Relaxed structures: Fd-3m ZnAl2O4(111) on P63/mmc MoSe2(0001)

2 cells of ZnAl2O4(111) on 6 of MoSe2(0001), with [1-10] along [1-100]; the film is strained by +0.6% and +0.6% in the plane and −0.2% along its normal. The learned potential PET-MAD placed the film on the substrate, for up to three pairs of terminations. DFT then relaxed up to 6 Å on each side of the interface, with the rest of the substrate held and the rest of the film rigid, and the same atoms of each slab alone.

The strained slab of Fd-3m ZnAl2O4(111) alone (32 Al, 64 O and 16 Zn atoms), relaxed in r2SCAN+rVV10:
112
Lattice="0 5.733 0 -9.9299 0 0 0 0 32" pbc="T T F"
Al -1.735 4.779 7.048
Zn -9.862 1.913 7.586
Zn -5.165 4.779 7.551
O -0.993 0.385 7.745
O -0.992 3.442 7.746
O -3.243 4.779 7.806
O -5.891 0.607 7.999
O -8.166 1.913 8.024
O -5.891 3.219 8
O -3.34 1.914 8.083
O -8.37 4.78 8.069
Al -7.463 0.482 8.924
Al -5.051 1.913 8.913
Al -7.463 3.343 8.924
Al -2.606 0.558 9.066
Al -2.606 3.269 9.067
Al -9.851 4.779 9.1
O -1.696 4.78 9.841
O -6.654 1.913 9.983
O -1.852 1.913 10.115
O -6.879 4.779 10.13
O -9.09 0.319 10.156
O -4.068 0.624 10.158
O -4.068 3.201 10.16
O -9.09 3.506 10.155
Zn -0.003 1.913 10.807
Zn -5.069 4.78 10.773
Al -3.393 1.913 11.376
Al -8.293 4.779 11.355
Zn -6.676 1.914 11.899
Zn -1.7 4.781 11.922
O -7.578 0.312 12.584
O -2.621 0.647 12.582
O -4.832 1.908 12.586
O -2.614 3.179 12.584
O -7.586 3.514 12.582
O -9.797 4.774 12.586
O -0.041 1.909 12.716
O -5.006 4.775 12.716
Al -9.147 0.478 13.678
Al -4.184 0.478 13.678
Al -1.7 1.91 13.679
Al -9.149 3.344 13.678
Al -4.182 3.345 13.678
Al -6.665 4.776 13.679
O -3.359 1.913 14.641
O -8.324 4.779 14.641
O -5.744 0.309 14.775
O -0.785 0.641 14.774
O -8.499 1.916 14.77
O -0.779 3.175 14.775
O -5.75 3.507 14.774
O -3.534 4.782 14.77
Zn -6.661 1.908 15.413
Zn -1.696 4.775 15.413
Al -0.045 1.911 16
Al -5.01 4.777 16
Zn -3.359 1.913 16.587
Zn -8.324 4.78 16.587
O -4.269 0.312 17.228
O -9.241 0.647 17.226
O -1.522 1.908 17.23
O -9.233 3.179 17.228
O -4.276 3.514 17.226
O -6.487 4.774 17.23
O -6.661 1.909 17.36
O -1.696 4.775 17.36
Al -5.837 0.478 18.322
Al -0.874 0.478 18.322
Al -8.32 1.91 18.323
Al -5.839 3.344 18.322
Al -0.872 3.345 18.322
Al -3.355 4.776 18.323
O -0.049 1.913 19.285
O -5.014 4.779 19.285
O -2.434 0.309 19.419
O -7.405 0.641 19.418
O -5.189 1.916 19.414
O -7.399 3.175 19.419
O -2.44 3.507 19.418
O -0.224 4.782 19.414
Zn -3.356 1.908 20.102
Zn -8.31 4.774 20.121
Al -1.667 4.776 20.638
Al -6.689 1.909 20.662
Zn -9.92 1.91 21.245
Zn -5.057 4.776 21.206
O -0.989 0.335 21.836
O -5.894 0.637 21.84
O -5.895 3.181 21.842
O -0.988 3.485 21.835
O -8.11 1.909 21.865
O -3.209 4.776 21.871
O -8.333 4.775 22.024
O -3.355 1.91 22.125
Al -2.46 0.409 22.939
Al -5.121 1.909 22.921
Al -2.461 3.411 22.939
Al -7.531 0.475 23.092
Al -7.531 3.344 23.092
Al -0.013 4.775 23.105
O -6.63 1.91 23.919
O -1.724 4.775 23.908
O -9.101 0.349 24.007
O -9.102 3.467 24.007
O -6.815 4.776 23.98
O -4.068 0.599 24.204
O -1.839 1.907 24.184
O -4.066 3.219 24.21
Zn -9.857 1.908 24.449
Zn -5.097 4.776 24.377
Al -3.33 1.907 25.036
